Relaxed structures: Fm-3m Ir2P(111) on P63/mmc Ti3Al(0001)

7 cells of Ir2P(111) on 3 of Ti3Al(0001), with [2-31] along [1-100]; the film is strained by −3.9% and −3.9% in the plane and +6.3% along its normal. The learned potential PET-MAD placed the film on the substrate, for up to three pairs of terminations. DFT then relaxed up to 6 Å on each side of the interface, with the rest of the substrate held and the rest of the film rigid, and the same atoms of each slab alone.

The interface (15 Al, 56 Ir, 28 P and 45 Ti atoms), relaxed in r2SCAN+rVV10:
144
Lattice="0 9.9428 0 -8.6107 -4.9714 0 0 0 38.4" pbc="T T F"
Al -2.874 -1.66 7.6
Al -5.745 3.312 7.6
Al -0.004 3.312 7.6
Ti -5.744 -1.764 7.703
Ti -7.267 0.877 7.7
Ti -4.223 0.874 7.707
Ti -1.526 0.877 7.7
Ti -2.873 3.208 7.703
Ti -7.094 5.845 7.707
Ti -4.396 5.848 7.7
Ti -1.353 5.845 7.707
Ti -0.003 8.179 7.703
Ti -8.609 -3.287 9.929
Ti -7.195 -0.84 9.928
Ti -4.283 -0.839 9.931
Ti -1.455 -0.84 9.928
Ti -5.739 1.684 9.929
Ti -7.153 4.133 9.931
Ti -4.325 4.131 9.928
Ti -1.413 4.133 9.931
Ti -2.869 6.656 9.929
Al -5.74 -3.313 9.985
Al -2.869 1.658 9.985
Al 0.001 6.629 9.985
Ti -7.146 -4.126 12.27
Ti -5.74 -1.692 12.27
Al -2.87 -1.657 12.27
Ti -7.205 0.846 12.27
Ti -4.276 0.846 12.27
Ti -1.465 0.846 12.27
Al -5.74 3.314 12.27
Ti -2.87 3.28 12.27
Al 0 3.314 12.27
Ti -4.335 5.817 12.27
Ti -1.405 5.817 12.27
Ti 0 8.251 12.27
Ti -0.066 1.712 14.516
Ti -7.172 4.081 14.493
Ti -4.356 4.125 14.517
Al -5.67 6.659 14.516
Ti -7.133 -0.883 14.613
Ti -4.263 -0.846 14.626
Ti -1.47 -0.799 14.598
Ti -5.758 1.622 14.558
Al -2.91 1.666 14.598
Ti -1.429 4.157 14.584
Al -0.015 6.588 14.639
Ti -2.831 6.664 14.619
Ti -7.178 -4.139 16.542
Al -5.835 3.239 16.636
Al -8.514 -1.644 16.752
Ti -0.058 8.377 16.823
Al -2.872 -1.526 16.935
Ti -1.383 1.05 16.872
Ti -2.936 3.333 16.89
Ti -4.449 5.584 16.853
Ti -5.638 -1.856 16.999
Ti -7.279 0.832 17.043
Ti -4.336 0.88 16.993
Ti -1.508 5.85 17.187
Ir -4.865 3.138 18.843
Ir -1.085 3.856 18.842
Ir -3.632 6.868 18.844
Ir -7.297 -3.941 18.899
Ir -2.375 0.259 18.95
Ir -6.055 -0.356 18.954
Ir -8.505 2.499 19.018
P -3.198 4.628 19.344
P -4.386 1.052 19.818
P -5.669 -2.521 19.882
P -8.113 0.358 19.872
P -0.759 1.73 19.857
P -6.84 3.928 19.921
P -1.954 8.129 19.962
Ir -2.786 2.559 20.618
Ir -5.117 5.291 20.615
Ir -1.647 5.929 20.589
Ir -7.709 -1.798 20.668
Ir -6.429 1.776 20.705
Ir -0.3 9.581 20.719
Ir -4.047 -1.084 20.751
Ir -8.161 0.347 22.334
Ir -5.662 -2.554 22.371
Ir -4.383 1.09 22.361
Ir -0.759 1.788 22.354
Ir -6.822 3.928 22.366
Ir -3.182 4.6 22.417
Ir -1.947 8.088 22.358
P -7.696 -1.79 23.227
P -4.013 -1.074 23.224
P -6.466 1.755 23.212
P -0.314 9.576 23.217
P -2.776 2.48 23.28
P -5.217 5.306 23.312
P -1.555 6.005 23.318
Ir -7.313 -3.918 24.104
Ir -6.059 -0.365 24.075
Ir -2.354 0.317 24.088
Ir -8.492 2.487 24.088
Ir -4.835 3.163 24.125
Ir -1.115 3.878 24.121
Ir -3.602 6.758 24.115
Ir -7.695 -1.79 25.792
Ir -4.005 -1.08 25.792
Ir -6.465 1.761 25.792
Ir -2.775 2.471 25.792
Ir -5.235 5.312 25.792
Ir -1.545 6.022 25.792
Ir -0.315 9.573 25.792
P -7.286 -3.921 26.657
P -6.056 -0.37 26.657
P -2.366 0.34 26.657
P -8.516 2.471 26.657
P -4.826 3.181 26.657
P -1.136 3.891 26.657
P -3.596 6.732 26.657
Ir -5.645 -2.502 27.53
Ir -8.105 0.338 27.53
Ir -4.415 1.049 27.53
Ir -0.725 1.759 27.53
Ir -6.875 3.889 27.53
Ir -3.185 4.6 27.53
Ir -1.955 8.151 27.53
Ir -7.285 -3.925 29.161
Ir -6.055 -0.373 29.161
Ir -2.364 0.337 29.161
Ir -8.515 2.467 29.161
Ir -4.825 3.178 29.161
Ir -1.134 3.888 29.161
Ir -3.595 6.729 29.161
P -5.644 -2.505 30.121
P -8.104 0.336 30.121
P -4.414 1.046 30.121
P -0.723 1.756 30.121
P -6.874 3.887 30.121
P -3.183 4.597 30.121
P -1.953 8.148 30.121
Ir -7.694 -1.795 30.878
Ir -4.003 -1.085 30.878
Ir -6.463 1.756 30.878
Ir -2.773 2.466 30.878
Ir -5.233 5.307 30.878
Ir -1.543 6.017 30.878
Ir -0.313 9.568 30.878

The strained slab of Fm-3m Ir2P(111) alone (56 Ir and 28 P atoms), relaxed in r2SCAN+rVV10:
84
Lattice="0 9.9428 0 -8.6107 -4.9714 0 0 0 25.6" pbc="T T F"
Ir -7.299 -3.924 6.896
Ir -6.069 -0.373 6.896
Ir -2.379 0.338 6.896
Ir -8.529 2.468 6.896
Ir -4.839 3.178 6.896
Ir -1.149 3.889 6.896
Ir -3.609 6.729 6.896
P -5.658 -2.499 7.684
P -8.118 0.342 7.684
P -4.428 1.052 7.684
P -0.737 1.762 7.684
P -6.888 3.893 7.684
P -3.198 4.603 7.684
P -1.968 8.154 7.684
Ir -7.707 -1.79 8.554
Ir -4.017 -1.08 8.554
Ir -6.477 1.761 8.554
Ir -2.787 2.471 8.554
Ir -5.247 5.312 8.554
Ir -1.557 6.022 8.554
Ir -0.327 9.573 8.554
Ir -5.655 -2.498 10.211
Ir -8.116 0.342 10.211
Ir -4.425 1.053 10.211
Ir -0.735 1.763 10.211
Ir -6.886 3.894 10.211
Ir -3.195 4.604 10.211
Ir -1.965 8.155 10.211
P -7.706 -1.791 11.107
P -4.016 -1.08 11.107
P -6.476 1.76 11.107
P -2.786 2.471 11.107
P -5.246 5.311 11.107
P -1.556 6.022 11.107
P -0.326 9.573 11.107
Ir -7.296 -3.918 11.945
Ir -6.066 -0.367 11.945
Ir -2.376 0.343 11.945
Ir -8.526 2.474 11.945
Ir -4.836 3.184 11.945
Ir -1.145 3.894 11.945
Ir -3.606 6.735 11.945
Ir -7.699 -1.793 13.634
Ir -4.009 -1.083 13.634
Ir -6.469 1.758 13.634
Ir -2.779 2.468 13.634
Ir -5.239 5.309 13.634
Ir -1.549 6.019 13.634
Ir -0.319 9.57 13.634
P -7.29 -3.924 14.499
P -6.06 -0.373 14.499
P -2.37 0.337 14.499
P -8.52 2.468 14.499
P -4.83 3.178 14.499
P -1.14 3.888 14.499
P -3.6 6.729 14.499
Ir -5.649 -2.505 15.372
Ir -8.11 0.335 15.372
Ir -4.419 1.046 15.372
Ir -0.729 1.756 15.372
Ir -6.879 3.886 15.372
Ir -3.189 4.597 15.372
Ir -1.959 8.148 15.372
Ir -7.289 -3.928 17.003
Ir -6.059 -0.377 17.003
Ir -2.369 0.334 17.003
Ir -8.519 2.464 17.003
Ir -4.829 3.175 17.003
Ir -1.138 3.885 17.003
Ir -3.599 6.726 17.003
P -5.648 -2.508 17.963
P -8.108 0.333 17.963
P -4.418 1.043 17.963
P -0.727 1.753 17.963
P -6.878 3.884 17.963
P -3.188 4.594 17.963
P -1.958 8.145 17.963
Ir -7.698 -1.798 18.72
Ir -4.007 -1.088 18.72
Ir -6.468 1.753 18.72
Ir -2.777 2.463 18.72
Ir -5.237 5.304 18.72
Ir -1.547 6.014 18.72
Ir -0.317 9.565 18.72
